Relaxed point defects in LuZnAsO (R-3m)

Each is one defect in a periodic cell, named by the atoms that it adds and removes. Nearby atoms may have rearranged, and its site needn't be the most stable one. Unless it was free, the lattice is the bulk crystal's, which may come from another functional.

Zn in place of one As atom (As13Lu14O14Zn15, charge +1), loosely relaxed in r2SCAN+rVV10:
56
Lattice="-9.6986 -3.3597 0 -7.7589 6.7194 0 -1.9397 -1.1199 -10.1194" pbc="T T T"
O -9.646 -3.336 -9.33
O -15.506 0.015 -9.293
O -11.649 0.024 -9.296
O -7.746 -0.003 -9.273
O -3.92 0.046 -9.335
O -9.704 3.307 -9.331
O -13.576 3.363 -9.294
Lu -11.634 -2.271 -8.845
Lu -7.732 -2.24 -8.795
Lu -17.492 1.132 -8.837
Lu -13.573 1.136 -8.798
Lu -9.71 1.107 -8.792
Lu -5.819 1.149 -8.795
Lu -11.59 4.514 -8.842
Zn -9.681 5.632 -6.918
As -13.485 -1.17 -6.793
As -9.736 -1.217 -6.795
As -5.746 -1.067 -6.794
As -15.591 2.162 -6.786
As -11.599 2.337 -6.786
As -7.838 2.274 -6.796
Zn -7.785 -0.018 -5.899
Zn -11.599 0.056 -5.896
Zn -5.801 3.256 -5.909
Zn -13.638 3.373 -5.932
Zn -3.835 0.001 -5.776
Zn -9.687 3.436 -5.788
Zn -9.681 -3.392 -5.743
Zn -9.709 5.594 -4.372
Zn -13.564 -1.122 -4.18
Zn -9.709 -1.137 -4.173
Zn -5.813 -1.098 -4.189
Zn -15.516 2.216 -4.172
Zn -7.788 2.239 -4.189
Zn -11.635 2.259 -4.186
As -9.729 -3.38 -3.276
As -11.634 0.022 -3.315
As -7.767 0.003 -3.333
As -3.852 -0.004 -3.275
As -5.824 3.335 -3.326
As -13.587 3.375 -3.334
As -9.704 3.398 -3.266
Lu -7.734 -2.225 -1.376
Lu -13.577 1.13 -1.364
Lu -9.703 1.126 -1.364
Lu -1.956 1.144 -1.387
Lu -11.632 4.49 -1.363
Lu -7.759 4.463 -1.383
Lu -5.819 1.127 -1.345
O -9.69 -1.121 -0.875
O -15.521 2.241 -0.868
O -9.69 5.615 -0.858
O -5.801 -1.109 -0.846
O -11.649 2.241 -0.84
O -7.746 2.198 -0.846
O -3.908 2.27 -0.846

Zn in place of one As atom (As13Lu14O14Zn15, charge -1), loosely relaxed in r2SCAN+rVV10:
56
Lattice="-9.6986 -3.3597 0 -7.7589 6.7194 0 -1.9397 -1.1199 -10.1194" pbc="T T T"
O -9.621 -3.308 -9.344
O -15.484 0.009 -9.277
O -11.635 0.026 -9.285
O -7.757 0.024 -9.285
O -3.953 0.056 -9.335
O -9.688 3.322 -9.304
O -13.572 3.361 -9.289
Lu -11.621 -2.303 -8.788
Lu -7.735 -2.236 -8.783
Lu -13.559 1.128 -8.763
Lu -9.698 1.119 -8.773
Lu -5.826 1.149 -8.786
Lu -17.466 1.191 -8.774
Lu -11.595 4.537 -8.754
Zn -9.676 5.605 -6.948
As -13.522 -1.314 -6.759
As -9.723 -1.187 -6.791
As -5.944 -1.063 -6.806
As -15.432 2.18 -6.802
As -11.617 2.24 -6.787
As -7.885 2.384 -6.762
Zn -9.721 -3.533 -5.996
Zn -3.857 -0.299 -5.911
Zn -11.668 -0.028 -5.914
Zn -7.874 0.087 -5.913
Zn -5.784 3.269 -5.945
Zn -13.564 3.394 -5.936
Zn -9.822 3.509 -5.778
Zn -9.634 5.645 -4.393
Zn -9.699 -1.175 -4.221
Zn -5.834 -1.072 -4.203
Zn -11.619 2.236 -4.176
Zn -3.875 2.188 -4.192
Zn -15.517 2.26 -4.224
Zn -7.784 2.29 -4.173
As -9.669 -3.359 -3.253
As -11.628 0.002 -3.312
As -7.781 0.033 -3.324
As -3.848 -0.026 -3.284
As -13.564 3.388 -3.328
As -5.801 3.374 -3.332
As -9.706 3.421 -3.245
Lu -7.742 -2.216 -1.389
Lu -13.576 1.135 -1.35
Lu -5.809 1.136 -1.365
Lu -1.937 1.121 -1.38
Lu -11.612 4.51 -1.351
Lu -7.747 4.506 -1.354
Lu -9.697 1.134 -1.349
O -9.695 -1.111 -0.835
O -5.785 -1.09 -0.844
O -11.643 2.234 -0.824
O -7.746 2.219 -0.835
O -15.486 2.254 -0.83
O -3.912 2.278 -0.845
O -9.671 5.624 -0.812

Zn in place of one As atom (As13Lu14O14Zn15, charge -3), loosely relaxed in r2SCAN+rVV10:
56
Lattice="-9.6986 -3.3597 0 -7.7589 6.7194 0 -1.9397 -1.1199 -10.1194" pbc="T T T"
O -9.626 -3.299 -9.313
O -15.501 0.012 -9.262
O -7.741 0 -9.288
O -11.644 0.055 -9.275
O -3.977 0.067 -9.319
O -9.688 3.26 -9.324
O -13.594 3.357 -9.276
Lu -7.742 -2.237 -8.761
Lu -9.697 1.093 -8.762
Lu -11.649 -2.322 -8.684
Lu -13.579 1.128 -8.72
Lu -5.838 1.146 -8.749
Lu -17.535 1.164 -8.681
Lu -11.539 4.527 -8.666
Zn -9.696 5.608 -6.951
As -13.651 -1.106 -6.781
As -9.688 -1.102 -6.802
As -5.828 -1.131 -6.788
As -11.606 2.168 -6.772
As -7.737 2.214 -6.786
As -15.477 2.311 -6.788
Zn -9.685 3.497 -6.053
Zn -9.819 -3.419 -6.011
Zn -3.758 -0.053 -6.026
Zn -11.669 -0.064 -5.912
Zn -7.75 -0.009 -5.901
Zn -15.553 0.084 -5.921
Zn -13.498 3.357 -5.912
Zn -9.7 5.605 -4.487
Zn -9.704 -1.159 -4.212
Zn -5.771 -1.083 -4.204
Zn -3.908 2.203 -4.198
Zn -15.547 2.31 -4.213
Zn -11.581 2.256 -4.204
Zn -7.813 2.274 -4.204
As -11.647 0.007 -3.3
As -7.763 0.012 -3.312
As -13.561 3.377 -3.298
As -5.831 3.395 -3.318
As -9.725 -3.358 -3.247
As -3.846 0.001 -3.244
As -9.703 3.409 -3.241
Lu -5.794 1.118 -1.365
Lu -7.771 4.484 -1.356
Lu -7.77 -2.226 -1.346
Lu -9.703 1.131 -1.327
Lu -1.945 1.123 -1.349
Lu -13.597 1.158 -1.314
Lu -11.596 4.508 -1.325
O -9.704 -1.121 -0.786
O -5.791 -1.103 -0.834
O -11.655 2.23 -0.805
O -7.733 2.178 -0.835
O -15.521 2.259 -0.788
O -3.924 2.302 -0.827
O -9.662 5.62 -0.764

Zn in place of one As atom (As13Lu14O14Zn15, charge -2, atomic moments summing to 0.6 μB), loosely relaxed in r2SCAN+rVV10:
56
Lattice="-9.6986 -3.3597 0 -7.7589 6.7194 0 -1.9397 -1.1199 -10.1194" pbc="T T T"
O -9.622 -3.307 -9.333
O -15.496 0.015 -9.275
O -11.639 0.034 -9.278
O -7.752 0.006 -9.293
O -3.97 0.058 -9.336
O -9.69 3.286 -9.318
O -13.577 3.358 -9.283
Lu -7.735 -2.242 -8.778
Lu -9.697 1.101 -8.775
Lu -5.837 1.149 -8.777
Lu -11.642 -2.326 -8.741
Lu -13.568 1.125 -8.749
Lu -17.507 1.178 -8.731
Lu -11.567 4.529 -8.718
Zn -9.692 5.599 -6.95
As -13.581 -1.193 -6.785
As -9.714 -1.158 -6.794
As -5.884 -1.106 -6.801
As -15.453 2.246 -6.802
As -11.598 2.217 -6.78
As -7.803 2.28 -6.782
Zn -9.769 -3.493 -6.004
Zn -3.81 -0.16 -5.977
Zn -11.66 -0.037 -5.909
Zn -7.813 0.022 -5.91
Zn -13.529 3.371 -5.923
Zn -5.814 3.358 -5.94
Zn -9.729 3.498 -5.9
Zn -9.68 5.63 -4.443
Zn -9.703 -1.173 -4.213
Zn -5.802 -1.083 -4.207
Zn -11.601 2.246 -4.189
Zn -3.888 2.192 -4.204
Zn -15.533 2.281 -4.22
Zn -7.793 2.273 -4.191
As -9.702 -3.366 -3.251
As -11.64 0.004 -3.308
As -7.77 0.016 -3.319
As -3.854 -0.012 -3.267
As -13.564 3.378 -3.314
As -9.701 3.413 -3.256
As -5.814 3.382 -3.333
Lu -7.754 -2.222 -1.372
Lu -5.8 1.123 -1.371
Lu -1.945 1.12 -1.373
Lu -7.758 4.488 -1.36
Lu -13.586 1.147 -1.335
Lu -9.703 1.128 -1.335
Lu -11.604 4.511 -1.339
O -9.701 -1.123 -0.815
O -5.788 -1.1 -0.843
O -11.649 2.234 -0.82
O -7.739 2.193 -0.842
O -15.507 2.254 -0.812
O -3.921 2.291 -0.845
O -9.664 5.621 -0.795

Zn in place of one As atom (As13Lu14O14Zn15, charge +2, atomic moments summing to 0.5 μB), loosely relaxed in r2SCAN+rVV10:
56
Lattice="-9.6986 -3.3597 0 -7.7589 6.7194 0 -1.9397 -1.1199 -10.1194" pbc="T T T"
O -9.702 -3.374 -9.295
O -15.498 0.001 -9.308
O -11.641 0.017 -9.305
O -7.762 0.003 -9.276
O -3.864 0.005 -9.306
O -13.591 3.368 -9.305
O -9.704 3.383 -9.304
Lu -11.634 -2.217 -8.842
Lu -7.757 -2.239 -8.787
Lu -17.434 1.096 -8.834
Lu -13.567 1.135 -8.807
Lu -9.71 1.136 -8.788
Lu -5.814 1.131 -8.793
Lu -11.656 4.482 -8.843
As -9.738 -1.184 -6.806
As -13.492 -1.149 -6.808
As -5.771 -1.075 -6.808
As -15.566 2.152 -6.8
As -11.616 2.324 -6.803
As -7.814 2.263 -6.813
Zn -9.673 5.64 -6.779
Zn -7.785 -0.012 -5.892
Zn -11.61 0.054 -5.884
Zn -5.801 3.259 -5.897
Zn -13.632 3.374 -5.923
Zn -9.602 -3.344 -5.774
Zn -3.894 0.034 -5.804
Zn -9.687 3.372 -5.82
Zn -9.71 5.596 -4.265
Zn -13.556 -1.104 -4.19
Zn -9.709 -1.113 -4.179
Zn -5.829 -1.112 -4.198
Zn -15.5 2.196 -4.177
Zn -7.764 2.234 -4.204
Zn -11.65 2.252 -4.194
As -9.713 -3.37 -3.318
As -11.63 0.024 -3.313
As -7.764 0.006 -3.328
As -3.866 0.005 -3.317
As -5.818 3.331 -3.318
As -13.592 3.371 -3.335
As -9.696 3.384 -3.315
Lu -7.743 -2.231 -1.36
Lu -13.566 1.113 -1.38
Lu -9.697 1.133 -1.375
Lu -1.942 1.133 -1.377
Lu -11.654 4.482 -1.379
Lu -7.758 4.48 -1.374
Lu -5.829 1.128 -1.338
O -9.69 -1.11 -0.875
O -15.511 2.233 -0.869
O -9.713 5.601 -0.865
O -5.826 -1.119 -0.837
O -11.637 2.248 -0.85
O -7.757 2.242 -0.841
O -3.881 2.229 -0.841

Zn in place of one Lu atom (As14Lu13O14Zn15, charge -1), loosely relaxed in r2SCAN+rVV10:
56
Lattice="-9.6986 -3.3597 0 -7.7589 6.7194 0 -1.9397 -1.1199 -10.1194" pbc="T T T"
O -9.696 -3.34 -9.303
O -15.521 -0.003 -9.306
O -11.642 -0.009 -9.3
O -7.779 0.016 -9.302
O -3.876 0.359 -9.312
O -13.912 3.159 -9.308
O -9.389 3.203 -9.314
Lu -7.797 -2.255 -8.773
Lu -11.632 -2.2 -8.778
Lu -17.415 1.122 -8.778
Lu -13.609 1.08 -8.779
Lu -9.678 1.106 -8.78
Lu -5.832 1.154 -8.784
Zn -11.646 4.447 -8.642
As -5.729 -1.168 -6.941
As -11.649 2.338 -6.938
As -9.765 5.549 -6.914
As -9.69 -1.125 -6.79
As -7.737 2.227 -6.758
As -13.574 -1.091 -6.747
As -15.556 2.239 -6.736
Zn -7.678 -0.042 -5.981
Zn -11.616 0.084 -5.977
Zn -9.786 -3.379 -5.942
Zn -3.863 0.016 -5.919
Zn -9.691 3.348 -5.909
Zn -13.595 3.359 -5.921
Zn -5.821 3.373 -5.844
Zn -5.772 -1.126 -4.264
Zn -9.714 5.589 -4.263
Zn -13.59 -1.11 -4.174
Zn -9.7 -1.142 -4.217
Zn -7.771 2.234 -4.192
Zn -15.555 2.257 -4.169
Zn -11.63 2.266 -4.246
As -11.63 0.02 -3.353
As -7.732 -0.023 -3.379
As -9.749 -3.364 -3.279
As -3.859 -0.005 -3.298
As -13.566 3.372 -3.329
As -9.705 3.388 -3.294
As -5.842 3.377 -3.257
Lu -7.746 -2.211 -1.37
Lu -13.575 1.116 -1.383
Lu -9.699 1.105 -1.374
Lu -5.839 1.128 -1.367
Lu -1.939 1.122 -1.275
Lu -11.651 4.474 -1.269
Lu -7.75 4.492 -1.278
O -9.648 -1.11 -0.866
O -5.838 -1.074 -0.856
O -11.616 2.178 -0.859
O -7.799 2.193 -0.858
O -3.921 2.238 -0.863
O -15.47 2.3 -0.859
O -9.719 5.595 -0.557

Zn in place of one Lu atom (As14Lu13O14Zn15, charge -2, atomic moments summing to 0.6 μB), loosely relaxed in r2SCAN+rVV10:
56
Lattice="-9.6986 -3.3597 0 -7.7589 6.7194 0 -1.9397 -1.1199 -10.1194" pbc="T T T"
O -9.686 -3.332 -9.291
O -15.514 0 -9.295
O -11.639 -0.006 -9.289
O -7.791 0.013 -9.294
O -3.886 0.406 -9.326
O -13.944 3.143 -9.333
O -9.335 3.178 -9.34
Lu -11.635 -2.197 -8.77
Lu -7.794 -2.248 -8.769
Lu -17.41 1.13 -8.773
Lu -13.603 1.084 -8.772
Lu -9.682 1.107 -8.775
Lu -5.843 1.154 -8.776
Zn -11.638 4.459 -8.723
As -5.758 -1.152 -6.932
As -11.636 2.292 -6.906
As -9.759 5.564 -6.926
As -9.703 -1.125 -6.764
As -13.579 -1.087 -6.737
As -15.546 2.246 -6.725
As -7.74 2.224 -6.749
Zn -13.565 3.37 -5.953
Zn -9.789 -3.392 -5.917
Zn -7.688 -0.052 -5.946
Zn -3.872 0.006 -5.948
Zn -11.626 0.083 -5.925
Zn -9.7 3.368 -5.941
Zn -5.825 3.374 -5.844
Zn -5.818 -1.112 -4.287
Zn -11.626 2.207 -4.265
Zn -9.683 5.607 -4.276
Zn -13.588 -1.125 -4.17
Zn -9.705 -1.141 -4.201
Zn -7.777 2.236 -4.189
Zn -15.536 2.265 -4.165
As -11.638 -0.016 -3.277
As -7.756 -0.008 -3.324
As -3.874 -0.024 -3.322
As -13.546 3.373 -3.34
As -9.716 3.386 -3.318
As -5.839 3.377 -3.255
As -9.72 -3.358 -3.247
Lu -7.739 -2.211 -1.361
Lu -13.571 1.123 -1.372
Lu -9.698 1.104 -1.361
Lu -5.843 1.128 -1.362
Lu -1.941 1.125 -1.282
Lu -11.648 4.479 -1.292
Lu -7.748 4.488 -1.296
O -5.833 -1.062 -0.857
O -11.613 2.177 -0.855
O -7.807 2.194 -0.856
O -3.947 2.239 -0.853
O -15.451 2.312 -0.852
O -9.637 -1.116 -0.847
O -9.715 5.589 -0.7
